Relaxed structures: Pm-3m Ca3SnO(110) on P-3m1 La2O2Se(01-11)

2 cells of Ca3SnO(110) on 2 of La2O2Se(01-11), with [1-1-1] along [2-1-10]; the film is strained by +4.5% and −4.9% in the plane and +0.0% along its normal. The learned potential PET-MAD placed the film on the substrate, for up to three pairs of terminations. DFT then relaxed up to 6 Å on each side of the interface, with the rest of the substrate held and the rest of the film rigid, and the same atoms of each slab alone.

The interface (42 Ca, 24 La, 38 O, 12 Se and 14 Sn atoms), relaxed in r2SCAN+rVV10:
130
Lattice="-8.148 0 0 2.037 -7.9754 0 0 0 56" pbc="T T F"
O -6.114 -4.675 7.025
O -2.04 -4.675 7.025
La -4.08 -5.737 7.55
La -0.006 -5.737 7.55
Se -4.076 -0.221 7.51
Se -0.002 -0.221 7.51
La -6.113 -2.572 7.935
La -2.039 -2.572 7.935
O -4.074 -3.591 8.703
O -0.001 -3.591 8.703
O -4.076 -6.259 9.893
O -0.002 -6.259 9.893
La -6.115 -7.34 10.646
La -2.041 -7.34 10.646
Se -6.113 -1.725 10.841
Se -2.039 -1.725 10.841
La -4.075 -4.112 11.008
La -0.001 -4.112 11.008
O -6.111 -5.186 11.731
O -2.037 -5.186 11.731
O -6.111 -7.814 13.058
O -2.037 -7.814 13.058
La -6.111 -0.924 13.834
La -2.037 -0.924 13.834
Se -4.074 -3.293 13.976
Se 0 -3.293 13.976
La -6.111 -5.662 14.119
La -2.037 -5.662 14.119
O -4.074 -6.747 14.895
O 0 -6.747 14.895
O -6.111 -1.4 16.222
O -2.037 -1.4 16.222
La -4.074 -2.485 16.998
La 0 -2.485 16.998
Se -6.111 -4.854 17.141
Se -2.037 -4.854 17.141
La -4.074 -7.222 17.284
La 0 -7.222 17.284
O -4.074 -0.333 18.059
O 0 -0.333 18.059
O -4.078 -2.951 19.388
O 0.001 -2.938 19.39
La -2.027 -4.036 20.125
La -6.121 -4.021 20.168
Se -4.085 -6.402 20.279
Se 0.011 -6.414 20.35
La -4.093 -0.797 20.452
La 0.017 -0.8 20.477
O -6.125 -1.872 21.246
O -2.026 -1.856 21.232
O -6.093 -4.546 22.54
O -2.046 -4.522 22.45
La -4.064 -5.528 23.168
La -0.032 -5.594 23.365
Se -2.062 -7.962 23.469
La -2.087 -2.356 23.529
La -6.036 -2.412 23.687
Se -6.051 -7.897 23.873
O -0.023 -3.367 24.069
O -3.974 -3.526 24.358
Ca -3.397 -7.372 26.009
Ca -0.236 -3.261 26.25
Ca -3.633 -3.904 26.827
Ca 1.585 -7.878 27.023
O -4.842 -6.085 27.237
Sn -0.952 -5.968 27.233
O -1.823 -2.066 27.238
Sn -6.024 -1.951 27.436
Ca -3.238 -0.967 28.73
Ca -6.269 -4.939 28.769
Ca -3.764 -6.869 29.083
Ca -0.798 -2.913 29.151
Sn 1.629 -7.945 30.64
Ca -0.882 -5.985 30.633
Ca -5.978 -1.986 30.64
O -2.416 -7.95 30.655
Sn -3.467 -3.976 30.672
O 0.612 -3.985 30.661
Ca -3.702 -6.966 32.337
Ca -6.248 -4.972 32.337
Ca -0.646 -2.978 32.337
Ca -3.193 -0.984 32.337
Ca 1.645 -7.963 34.036
O -4.975 -5.969 34.036
Sn -0.901 -5.969 34.036
Ca -3.447 -3.975 34.036
Sn -5.994 -1.981 34.036
O -1.919 -1.981 34.036
Ca -3.702 -6.966 35.736
Ca -6.248 -4.972 35.736
Ca -0.646 -2.978 35.736
Ca -3.193 -0.984 35.736
O -2.429 -7.963 37.436
Sn 1.645 -7.963 37.436
Ca -0.901 -5.969 37.436
Sn -3.447 -3.975 37.436
O 0.627 -3.975 37.436
Ca -5.994 -1.981 37.436
Ca -3.702 -6.966 39.135
Ca -6.248 -4.972 39.135
Ca -0.646 -2.978 39.135
Ca -3.193 -0.984 39.135
Ca 1.645 -7.963 40.835
O -4.975 -5.969 40.835
Sn -0.901 -5.969 40.835
Ca -3.447 -3.975 40.835
Sn -5.994 -1.981 40.835
O -1.919 -1.981 40.835
Ca -3.702 -6.966 42.534
Ca -6.248 -4.972 42.534
Ca -0.646 -2.978 42.534
Ca -3.193 -0.984 42.534
O -2.429 -7.96 44.205
Sn 1.622 -7.945 44.216
Ca -0.893 -5.975 44.221
Sn -3.47 -3.957 44.216
O 0.626 -3.972 44.205
Ca -5.986 -1.987 44.221
Ca -3.796 -6.894 45.759
Ca -0.74 -2.907 45.759
Ca -6.341 -4.897 46.139
Ca -3.286 -0.909 46.139
Ca 1.545 -7.887 47.617
O -4.87 -6.051 47.587
Sn -0.994 -5.883 47.578
Ca -3.547 -3.899 47.617
O -1.814 -2.063 47.587
Sn -6.086 -1.895 47.578
Ca -3.471 -7.135 48.948
Ca -0.416 -3.148 48.948

The strained slab of Pm-3m Ca3SnO(110) alone (42 Ca, 14 O and 14 Sn atoms), relaxed in r2SCAN+rVV10:
70
Lattice="-8.148 0 0 2.037 -7.9754 0 0 0 38.4" pbc="T T F"
Ca -3.459 -7.122 7.694
Ca -0.405 -3.135 7.695
Ca 1.584 -7.87 9.048
Sn -0.964 -5.884 9.044
Ca -3.509 -3.885 9.048
Sn -6.056 -1.896 9.043
O -4.861 -6.055 9.073
O -1.806 -2.068 9.073
Ca -6.319 -4.881 10.494
Ca -3.264 -0.895 10.491
Ca -3.781 -6.876 10.877
Ca -0.725 -2.887 10.877
O -2.416 -7.944 12.418
Sn 1.631 -7.929 12.418
Ca -0.879 -5.955 12.41
O 0.64 -3.956 12.417
Sn -3.462 -3.942 12.418
Ca -5.971 -1.967 12.411
Ca -3.69 -6.947 14.102
Ca -6.236 -4.953 14.102
Ca -0.634 -2.959 14.102
Ca -3.18 -0.965 14.102
Ca 1.657 -7.944 15.802
O -4.963 -5.95 15.802
Sn -0.889 -5.95 15.802
Ca -3.435 -3.956 15.802
Sn -5.981 -1.962 15.802
O -1.907 -1.962 15.802
Ca -3.69 -6.947 17.501
Ca -6.236 -4.953 17.501
Ca -0.634 -2.959 17.501
Ca -3.18 -0.965 17.501
O -2.417 -7.944 19.201
Sn 1.657 -7.944 19.201
Ca -0.889 -5.95 19.201
Sn -3.435 -3.956 19.201
O 0.639 -3.956 19.201
Ca -5.981 -1.962 19.201
Ca -3.69 -6.947 20.901
Ca -6.236 -4.953 20.901
Ca -0.634 -2.959 20.901
Ca -3.18 -0.965 20.901
Ca 1.657 -7.944 22.6
O -4.963 -5.95 22.6
Sn -0.889 -5.95 22.6
Ca -3.435 -3.956 22.6
Sn -5.981 -1.962 22.6
O -1.907 -1.962 22.6
Ca -3.69 -6.947 24.3
Ca -6.236 -4.953 24.3
Ca -0.634 -2.959 24.3
Ca -3.18 -0.965 24.3
O -2.417 -7.941 25.971
Sn 1.635 -7.926 25.982
Ca -0.881 -5.956 25.987
O 0.639 -3.953 25.971
Sn -3.458 -3.939 25.982
Ca -5.973 -1.969 25.987
Ca -3.784 -6.876 27.524
Ca -0.728 -2.888 27.524
Ca -6.329 -4.878 27.905
Ca -3.273 -0.89 27.905
Sn -0.981 -5.864 29.343
Sn -6.074 -1.877 29.343
Ca 1.557 -7.868 29.382
O -4.858 -6.032 29.352
Ca -3.535 -3.88 29.382
O -1.802 -2.045 29.352
Ca -3.459 -7.117 30.713
Ca -0.404 -3.129 30.713
